Relaxed crystal structures

Ni5PtN2 (Cmmm), relaxed in r2SCAN:
{"group": "Cmmm", "cell": {"a": 3.813, "b": 11.554, "c": 3.697}, "sites": [["Pt", "2a", 0, 0, 0], ["Ni", "2c", 0.5, 0, 0.5], ["Ni", "4i", 0, 0.3324, 0], ["Ni", "4j", 0, 0.1669, 0.5], ["N", "4j", 0, 0.3386, 0.5]]}

Ni3N (Cmmm), relaxed in r2SCAN:
{"group": "Cmmm", "cell": {"a": 3.787, "b": 11.321, "c": 3.662}, "sites": [["Ni", "2a", 0, 0, 0], ["Ni", "2c", 0.5, 0, 0.5], ["Ni", "4i", 0, 0.3354, 0], ["Ni", "4j", 0, 0.1614, 0.5], ["N", "4j", 0, 0.3378, 0.5]]}

Ni5N (Cmmm), relaxed in r2SCAN:
{"group": "Cmmm", "cell": {"a": 3.715, "b": 17.805, "c": 3.645}, "sites": [["Ni", "2b", 0.5, 0, 0], ["Ni", "2d", 0, 0, 0.5], ["Ni", "4i", 0, 0.0896, 0], ["Ni", "4j", 0, 0.4121, 0.5], ["Ni", "4i", 0, 0.3052, 0], ["Ni", "4j", 0, 0.1923, 0.5], ["N", "4j", 0, 0.3086, 0.5]]}

Ni8N (Pmma), relaxed in r2SCAN:
{"group": "Pmma", "cell": {"a": 3.636, "b": 3.59, "c": 14.157}, "sites": [["N", "2f", 0.25, 0.5, 0.0779], ["Ni", "2e", 0.25, 0, 0.07], ["Ni", "2f", 0.25, 0.5, 0.9249], ["Ni", "2f", 0.25, 0.5, 0.2077], ["Ni", "2e", 0.25, 0, 0.7926], ["Ni", "2e", 0.25, 0, 0.324], ["Ni", "2f", 0.25, 0.5, 0.676], ["Ni", "2f", 0.25, 0.5, 0.4409], ["Ni", "2e", 0.25, 0, 0.5587]]}

Ni4GaN (Cmmm), relaxed in r2SCAN:
{"group": "Cmmm", "cell": {"a": 3.758, "b": 18.192, "c": 3.666}, "sites": [["Ni", "2b", 0.5, 0, 0], ["Ni", "2d", 0, 0, 0.5], ["Ga", "4i", 0, 0.0909, 0], ["Ni", "4j", 0, 0.4075, 0.5], ["Ni", "4i", 0, 0.3082, 0], ["Ni", "4j", 0, 0.1939, 0.5], ["N", "4j", 0, 0.3043, 0.5]]}

Ni4IrN (Cmmm), relaxed in r2SCAN:
{"group": "Cmmm", "cell": {"a": 3.783, "b": 18.716, "c": 3.653}, "sites": [["Ni", "2b", 0.5, 0, 0], ["Ni", "2d", 0, 0, 0.5], ["Ni", "4i", 0, 0.089, 0], ["Ir", "4j", 0, 0.4105, 0.5], ["Ni", "4i", 0, 0.2973, 0], ["Ni", "4j", 0, 0.1884, 0.5], ["N", "4j", 0, 0.3058, 0.5]]}

FeNi4N (Cmmm), relaxed in r2SCAN:
{"group": "Cmmm", "cell": {"a": 3.761, "b": 17.847, "c": 3.678}, "sites": [["Ni", "2b", 0.5, 0, 0], ["Ni", "2d", 0, 0, 0.5], ["Fe", "4i", 0, 0.0916, 0], ["Ni", "4j", 0, 0.4105, 0.5], ["Ni", "4i", 0, 0.3064, 0], ["Ni", "4j", 0, 0.1923, 0.5], ["N", "4j", 0, 0.3065, 0.5]]}

FeNi7N (Pmma), relaxed in r2SCAN:
{"group": "Pmma", "cell": {"a": 3.68, "b": 3.623, "c": 14.07}, "sites": [["N", "2f", 0.25, 0.5, 0.0739], ["Ni", "2e", 0.25, 0, 0.0714], ["Ni", "2f", 0.25, 0.5, 0.9248], ["Ni", "2f", 0.25, 0.5, 0.2062], ["Fe", "2e", 0.25, 0, 0.7911], ["Ni", "2e", 0.25, 0, 0.3247], ["Ni", "2f", 0.25, 0.5, 0.6763], ["Ni", "2f", 0.25, 0.5, 0.441], ["Ni", "2e", 0.25, 0, 0.5568]]}

Ni7GeN (Pmma), relaxed in r2SCAN:
{"group": "Pmma", "cell": {"a": 3.625, "b": 3.532, "c": 14.997}, "sites": [["N", "2f", 0.25, 0.5, 0.0784], ["Ni", "2e", 0.25, 0, 0.0564], ["Ni", "2f", 0.25, 0.5, 0.8959], ["Ni", "2f", 0.25, 0.5, 0.2102], ["Ge", "2e", 0.25, 0, 0.779], ["Ni", "2e", 0.25, 0, 0.3324], ["Ni", "2f", 0.25, 0.5, 0.6695], ["Ni", "2f", 0.25, 0.5, 0.444], ["Ni", "2e", 0.25, 0, 0.5544]]}

FeNi7N (P1), relaxed in r2SCAN:
{"group": "P1", "cell": {"a": 4.395, "b": 4.379, "c": 16.667, "alpha": 89.63, "beta": 90.18, "gamma": 119.89}, "sites": [["Ni", "1a", 0.3333, 0, 0], ["Ni", "1a", -0.0024, 0.3228, 0.0002], ["Ni", "1a", 0.6744, 0.6642, 0.0002], ["Ni", "1a", 0.6729, -0.007, 0.1331], ["Ni", "1a", 0.0014, 0.6639, 0.1331], ["Ni", "1a", 0.3306, 0.3216, 0.1336], ["Ni", "1a", 0.3302, -0.0106, 0.2664], ["Ni", "1a", 0.0017, 0.3188, 0.2669], ["Ni", "1a", 0.673, 0.6609, 0.267], ["Ni", "1a", 0.6749, -0.009, 0.3996], ["Ni", "1a", -0.0023, 0.6551, 0.3997], ["Ni", "1a", 0.3341, 0.3121, 0.3995], ["Ni", "1a", 0.0033, -0.0163, 0.5211], ["Fe", "1a", 0.3356, 0.6453, 0.5208], ["Ni", "1a", 0.6681, 0.3159, 0.5204], ["Fe", "1a", 0.3348, 0.0059, 0.6417], ["Ni", "1a", 0.0033, 0.3349, 0.6396], ["Ni", "1a", 0.6664, 0.666, 0.6397], ["Ni", "1a", 0.6727, -0.0008, 0.7607], ["Ni", "1a", -0.0027, 0.6615, 0.7607], ["Ni", "1a", 0.3349, 0.3312, 0.7606], ["Ni", "1a", 0.0022, -0.0027, 0.8802], ["Fe", "1a", 0.3351, 0.6653, 0.8782], ["Ni", "1a", 0.6673, 0.3301, 0.8807], ["N", "1a", 0.3349, 0.6607, 0.0656], ["N", "1a", 0.6691, 0.3251, 0.2001], ["N", "1a", 0.3349, 0.6553, 0.3348]]}
